Relaxed surfaces of ZrScB3Hg (P-3m1)

Miller indices refer to the conventional cell with roughly a = 3.2 Å, c = 18.1 Å. A slab's termination, or an adsorbate's site, needn't be the most stable one. Unless it was free, the lattice is the bulk crystal's, which may come from another functional.

A (0001) slab (6 B, 2 Hg, 2 Sc and 2 Zr atoms), relaxed in r2SCAN:
12
Lattice="3.1912 0 0 -1.5956 2.7637 0 0 0 30.252" pbc="T T F"
Hg 1.596 0.921 7.441
Sc 0 0 9.904
B 1.596 0.921 11.575
B 0 1.842 11.57
Zr 0 0 13.366
B 1.596 0.921 15.127
B 0 1.842 15.125
Zr 0 0 16.886
B 1.596 0.921 18.682
B 0 1.842 18.677
Sc 0 0 20.348
Hg 0 1.842 22.811

A (11-20) slab (42 B, 14 Hg, 14 Sc and 14 Zr atoms), relaxed in r2SCAN:
84
Lattice="5.5273 0 0 0 17.7924 0 0 0 24.5736" pbc="T T F"
Sc 0.011 4.917 7.268
Hg 1.916 7.592 7.314
Hg 3.611 10.2 7.314
Sc 5.516 12.875 7.268
Zr 0.008 1.707 7.475
Zr 5.519 16.085 7.475
B 1.896 0 7.62
B 3.631 0 7.62
B 1.912 3.504 7.622
B 3.629 3.497 7.629
B 1.898 14.296 7.629
B 3.615 14.288 7.622
Hg 4.761 7.526 8.746
Hg 0.766 10.266 8.746
B 0.907 0 9.103
B 4.62 0 9.103
Zr 2.768 1.741 9.106
B 0.917 3.529 9.1
B 4.624 3.515 9.097
Sc 2.785 5.222 9.064
Sc 2.743 12.57 9.064
B 0.903 14.278 9.097
B 4.61 14.263 9.1
Zr 2.759 16.051 9.106
Hg 1.854 7.692 10.626
Hg 3.673 10.1 10.626
B 1.837 -0.001 10.711
B 3.691 0.001 10.711
Zr 0.001 1.763 10.707
B 1.841 3.573 10.703
B 3.695 3.582 10.704
Sc 0.002 5.231 10.656
Sc 5.526 12.562 10.656
B 1.832 14.211 10.704
B 3.686 14.22 10.703
Zr 5.526 16.029 10.707
B 0.925 0.002 12.287
B 4.602 -0.002 12.287
Zr 2.765 1.781 12.287
B 0.923 3.579 12.287
B 4.612 3.564 12.287
Sc 2.77 5.264 12.287
Hg 4.632 7.62 12.287
Hg 0.895 10.173 12.287
Sc 2.757 12.529 12.287
B 0.915 14.229 12.287
B 4.604 14.213 12.287
Zr 2.762 16.012 12.287
B 1.837 -0.001 13.862
B 3.691 0.001 13.862
Zr 0.001 1.763 13.866
B 1.841 3.573 13.87
B 3.695 3.582 13.869
Sc 0.002 5.231 13.918
Hg 1.854 7.692 13.948
Hg 3.673 10.1 13.948
Sc 5.526 12.562 13.918
B 1.832 14.211 13.869
B 3.686 14.22 13.87
Zr 5.526 16.029 13.866
B 0.907 0 15.471
B 4.62 0 15.471
Zr 2.768 1.741 15.467
B 0.917 3.529 15.473
B 4.624 3.515 15.476
Sc 2.785 5.222 15.51
Sc 2.743 12.57 15.51
B 0.903 14.278 15.476
B 4.61 14.263 15.473
Zr 2.759 16.051 15.467
Hg 4.761 7.526 15.828
Hg 0.766 10.266 15.828
B 3.629 3.497 16.945
B 1.898 14.296 16.945
B 1.896 0 16.954
B 3.631 0 16.954
B 1.912 3.504 16.951
B 3.615 14.288 16.951
Zr 0.008 1.707 17.099
Zr 5.519 16.085 17.099
Sc 0.011 4.917 17.306
Hg 1.916 7.592 17.26
Hg 3.611 10.2 17.26
Sc 5.516 12.875 17.306

A (11-21) slab (42 B, 14 Hg, 14 Sc and 14 Zr atoms), relaxed in r2SCAN with the first 32 atoms held:
84
Lattice="5.5273 0 0 2.7637 17.8638 0 0 0 25.8977" pbc="T T F"
B 4.606 13.746 11.041
B 6.449 13.758 11.043
Zr 2.764 15.544 11.203
B 4.606 17.291 11.359
B 6.449 17.296 11.36
Zr 5.527 1.18 11.517
B 1.842 2.966 11.677
B 3.685 2.977 11.678
Sc 5.527 4.63 11.826
Hg 1.842 7.025 12.041
Hg 3.685 9.556 12.268
Sc 5.527 11.951 12.483
B 3.685 13.616 12.632
B 7.37 13.604 12.631
Zr 5.527 15.401 12.792
B 7.37 17.149 12.949
B 3.685 17.154 12.949
Zr 2.764 1.037 13.106
B 0.921 2.835 13.267
B 4.606 2.823 13.266
Sc 2.764 4.487 13.415
Hg 4.606 6.883 13.63
Hg 6.449 9.413 13.857
Sc 2.764 11.809 14.072
B 4.606 13.461 14.22
B 6.449 13.473 14.221
Zr 2.764 15.259 14.381
B 4.606 17.006 14.538
B 6.449 17.011 14.538
Zr 5.527 0.895 14.695
B 1.842 2.68 14.855
B 3.685 2.692 14.856
Hg 6.494 10.016 7.467
Sc 2.769 12.676 7.536
B 4.668 14.074 7.989
B 6.388 14.065 7.983
Zr 2.758 15.871 7.989
Zr 5.535 1.418 8.294
B 4.659 17.566 8.282
B 6.396 17.568 8.285
Sc 5.531 4.648 8.385
Hg 1.827 7.195 8.529
B 1.903 3.191 8.612
B 3.622 3.189 8.62
Hg 3.709 9.874 8.87
Sc 5.521 12.243 9.285
B 3.672 13.936 9.454
B 7.381 13.923 9.456
Zr 5.527 15.7 9.606
B 3.671 17.435 9.76
B 7.385 17.436 9.761
Zr 2.765 1.303 9.919
Hg 4.627 7.143 9.974
B 0.908 3.085 10.085
B 4.62 3.074 10.08
Sc 2.766 4.776 10.201
Hg 6.435 9.653 10.702
Sc 2.763 12.096 10.864
Sc 5.528 4.343 15.033
Hg 1.856 6.786 15.196
Sc 5.525 11.663 15.696
B 3.671 13.364 15.817
B 7.383 13.353 15.813
Hg 3.664 9.296 15.924
Zr 5.526 15.135 15.978
B 3.67 16.866 16.137
B 7.384 16.867 16.138
Zr 2.764 0.738 16.292
B 0.91 2.516 16.442
B 4.619 2.503 16.444
Sc 2.771 4.196 16.612
Hg 4.582 6.565 17.028
B 4.669 13.249 17.278
B 6.388 13.247 17.286
Hg 6.464 9.244 17.369
Sc 2.76 11.791 17.513
Zr 2.756 15.02 17.604
B 4.658 16.735 17.613
B 6.395 16.736 17.616
Zr 5.533 0.567 17.908
B 1.903 2.373 17.915
B 3.623 2.364 17.909
Sc 5.522 3.763 18.361
Hg 1.797 6.423 18.431

A (11-25) slab (48 B, 16 Hg, 16 Sc and 16 Zr atoms), relaxed in r2SCAN with the first 30 atoms held:
96
Lattice="5.5273 0 0 2.7637 19.4992 0 0 0 26.6294" pbc="T T F"
Hg 4.606 3.694 11.339
Sc 5.527 0.847 11.811
Zr 5.527 16.533 11.85
Sc 5.527 8.86 11.907
Zr 2.764 12.673 11.868
Hg 0.921 6.012 12.378
B 1.842 10.374 12.585
B 3.685 10.385 12.59
B 4.606 14.274 12.586
B 6.449 14.279 12.588
B 3.685 18.179 12.588
B 7.37 18.168 12.583
Hg 1.842 3.041 12.795
Sc 2.764 0.194 13.267
Zr 5.527 12.02 13.324
Zr 2.764 15.88 13.306
Sc 2.764 8.207 13.363
Hg 3.685 5.359 13.834
B 4.606 9.721 14.041
B 6.449 9.732 14.046
B 3.685 13.626 14.044
B 7.37 13.621 14.042
B 4.606 17.516 14.039
B 6.449 17.526 14.044
Hg 4.606 2.389 14.251
Sc 2.764 19.04 14.723
Sc 5.527 7.554 14.819
Zr 2.764 11.368 14.78
Zr 5.527 15.227 14.762
Hg 0.921 4.707 15.29
Sc 2.796 11.165 7.528
Zr 5.524 14.685 7.605
Hg 3.639 8.161 7.893
Hg 4.531 5.019 8.263
B 4.655 12.444 8.348
B 6.411 12.439 8.34
B 3.647 16.13 8.298
B 7.407 16.134 8.299
B 1.97 0.559 8.492
B 3.533 0.553 8.503
Sc 5.503 1.916 8.589
Zr 5.519 17.776 8.848
Sc 5.533 10.245 8.973
Zr 2.764 13.975 8.988
Hg 6.459 7.371 9.241
Hg 1.755 4.369 9.426
B 1.839 11.699 9.688
B 3.693 11.704 9.695
B 4.612 15.567 9.701
B 6.44 15.57 9.701
B 3.655 19.494 9.702
B 7.38 19.477 9.696
Sc 2.745 1.618 10.399
Sc 2.754 9.528 10.405
Zr 2.761 17.181 10.352
Zr 5.529 13.336 10.46
Hg 3.686 6.676 10.878
B 4.6 11.024 11.141
B 6.454 11.029 11.14
B 3.687 14.928 11.148
B 7.367 14.927 11.148
B 4.607 18.818 11.12
B 6.438 18.826 11.125
B 1.853 9.074 15.505
B 3.684 9.082 15.509
B 4.604 12.972 15.481
B 6.452 12.974 15.481
B 3.691 16.877 15.489
B 7.365 16.871 15.49
Hg 1.841 1.725 15.751
Sc 2.782 6.783 16.23
Zr 2.762 14.564 16.169
Sc 5.537 18.372 16.224
Zr 5.53 10.72 16.277
B 4.636 8.407 16.928
B 6.438 8.423 16.933
B 1.851 12.33 16.928
B 3.679 12.333 16.928
B 4.598 16.197 16.935
B 6.452 16.201 16.941
Hg 3.772 4.031 17.204
Hg 4.596 1.03 17.389
Zr 5.527 13.925 17.641
Sc 2.758 17.656 17.656
Zr 2.772 10.124 17.781
Sc 5.552 6.485 18.04
B 1.994 7.848 18.126
B 3.557 7.842 18.137
B 4.644 11.77 18.332
B 6.412 11.766 18.331
B 3.636 15.456 18.281
B 7.408 15.461 18.29
Hg 0.996 3.382 18.367
Hg 1.888 0.24 18.736
Zr 2.767 13.215 19.025
Sc 5.495 16.735 19.102

A (11-23) slab (42 B, 14 Hg, 14 Sc and 14 Zr atoms), relaxed in r2SCAN:
84
Lattice="5.5273 0 0 2.7637 18.4251 0 0 0 25.4821" pbc="T T F"
Sc 5.531 4.606 7.544
B 1.984 3.304 7.68
B 3.548 3.301 7.685
Hg 6.531 10.22 7.77
Zr 5.519 16.263 7.775
Hg 1.706 7.257 8.01
B 3.642 17.813 8.199
B 7.409 17.816 8.201
Sc 2.759 12.747 8.301
Zr 2.757 1.126 8.444
B 4.653 14.212 8.916
B 6.401 14.21 8.911
B 4.623 2.932 8.966
B 0.901 2.951 8.974
Hg 3.759 9.827 9.06
Zr 2.76 15.81 9.262
Sc 2.755 4.68 9.384
Hg 4.601 7 9.417
B 4.613 17.515 9.677
B 6.436 17.519 9.676
Sc 5.531 12.127 9.896
Zr 5.524 0.806 10.033
B 3.695 13.703 10.354
B 7.364 13.686 10.351
B 1.844 2.564 10.487
B 3.677 2.575 10.493
Sc 5.522 4.224 10.845
Zr 5.528 15.454 10.83
Hg 6.405 9.335 10.88
B 3.685 17.144 11.213
B 7.367 17.142 11.213
Hg 1.798 6.592 11.433
Sc 2.763 11.682 11.441
Zr 2.761 0.446 11.603
B 4.6 13.284 11.905
B 6.459 13.297 11.908
B 0.912 2.211 12.035
B 4.607 2.201 12.034
Zr 2.765 15.043 12.35
Sc 2.753 3.826 12.454
Hg 3.684 8.931 12.461
B 4.602 16.765 12.741
B 6.453 16.769 12.741
Hg 4.607 6.178 13.022
Sc 5.538 11.283 13.028
Zr 5.526 0.066 13.132
B 3.684 12.907 13.448
B 7.379 12.897 13.447
B 1.832 1.812 13.574
B 3.691 1.824 13.577
Zr 5.531 14.663 13.879
Sc 5.528 3.427 14.041
Hg 6.493 8.516 14.049
B 3.688 16.392 14.269
B 7.369 16.39 14.269
Hg 1.886 5.774 14.602
Sc 2.769 10.885 14.637
Zr 5.527 18.08 14.652
B 4.614 12.533 14.989
B 6.447 12.545 14.995
B 0.927 1.423 15.131
B 4.596 1.406 15.128
Zr 2.767 14.303 15.449
Sc 2.76 2.982 15.587
B 4.619 16.015 15.806
B 6.442 16.019 15.805
Hg 3.69 8.109 16.065
Sc 5.536 10.428 16.098
Zr 2.767 17.724 16.22
Hg 4.532 5.282 16.422
B 1.863 12.158 16.508
B 3.668 12.176 16.516
B 1.89 0.899 16.571
B 3.638 0.897 16.566
Zr 5.534 13.983 17.038
Sc 5.532 2.361 17.182
B 3.646 15.718 17.281
B 7.413 15.721 17.283
Hg 6.585 7.852 17.473
Hg 1.76 4.889 17.712
Zr 5.536 17.271 17.707
B 4.743 11.808 17.797
B 6.307 11.804 17.802
Sc 2.76 10.503 17.938

A (11-23) slab (42 B, 14 Hg, 14 Sc and 14 Zr atoms), relaxed in r2SCAN with the first 36 atoms held:
84
Lattice="5.5273 0 0 2.7637 18.4251 0 0 0 26.9575" pbc="T T F"
B 1.842 1.77 11.319
B 3.685 1.781 11.322
Hg 6.449 8.574 11.498
Zr 5.527 14.656 11.481
Sc 5.527 3.383 11.753
B 3.685 16.355 11.939
B 7.37 16.35 11.937
Sc 2.764 10.896 12.122
Hg 1.842 5.706 12.378
Zr 5.527 18.049 12.394
B 4.606 12.499 12.553
B 6.449 12.51 12.557
B 0.921 1.367 12.863
B 4.606 1.355 12.86
Hg 3.685 8.159 13.038
Zr 2.764 14.241 13.022
Sc 2.764 2.969 13.294
B 4.606 15.936 13.478
B 6.449 15.94 13.479
Sc 5.527 10.482 13.663
Hg 4.606 5.291 13.919
Zr 2.764 17.635 13.935
B 1.842 12.084 14.094
B 3.685 12.095 14.097
B 1.842 0.941 14.401
B 3.685 0.952 14.404
Hg 6.449 7.745 14.579
Zr 5.527 13.827 14.563
Sc 5.527 2.554 14.835
B 3.685 15.526 15.02
B 7.37 15.521 15.019
Sc 2.764 10.067 15.204
Hg 1.842 4.877 15.46
Zr 5.527 17.22 15.476
B 4.606 11.669 15.635
B 6.449 11.681 15.638
Sc 5.563 12.539 7.391
B 3.64 13.764 8.05
B 7.439 13.781 8.058
Hg 6.38 9.575 8.3
Zr 5.528 15.549 8.38
Sc 2.766 11.771 9.039
B 3.634 17.165 8.958
B 7.425 17.166 8.959
Hg 1.853 6.64 9.115
Zr 2.771 0.437 9.268
B 4.623 13.378 9.49
B 6.446 13.385 9.493
Hg 3.731 8.997 9.783
B 0.848 2.122 9.9
B 4.666 2.126 9.89
Sc 2.739 3.638 9.911
Zr 2.768 15.096 9.937
B 4.622 16.781 10.389
B 6.436 16.78 10.39
Hg 4.619 6.041 10.458
Sc 5.526 11.324 10.553
Zr 5.528 0.032 10.849
B 3.693 12.926 11.029
B 7.366 12.917 11.028
B 0.925 0.533 15.93
B 4.598 0.525 15.929
Zr 2.763 13.418 16.108
Sc 2.765 2.127 16.404
Hg 3.672 7.41 16.499
B 4.619 15.096 16.567
B 6.432 15.095 16.568
Sc 5.552 9.813 17.046
Zr 2.759 16.78 17.02
B 1.916 11.329 17.058
B 3.625 11.325 17.068
Hg 4.56 4.454 17.174
B 1.846 0.066 17.464
B 3.668 0.072 17.468
Zr 5.52 13.014 17.689
Hg 6.438 6.81 17.842
Sc 5.525 1.68 17.918
B 3.63 14.709 17.999
B 7.421 14.71 17.999
Zr 5.526 16.327 18.578
Hg 1.911 3.875 18.657
B 3.616 18.095 18.899
B 7.414 18.112 18.907
Sc 2.728 0.911 19.567
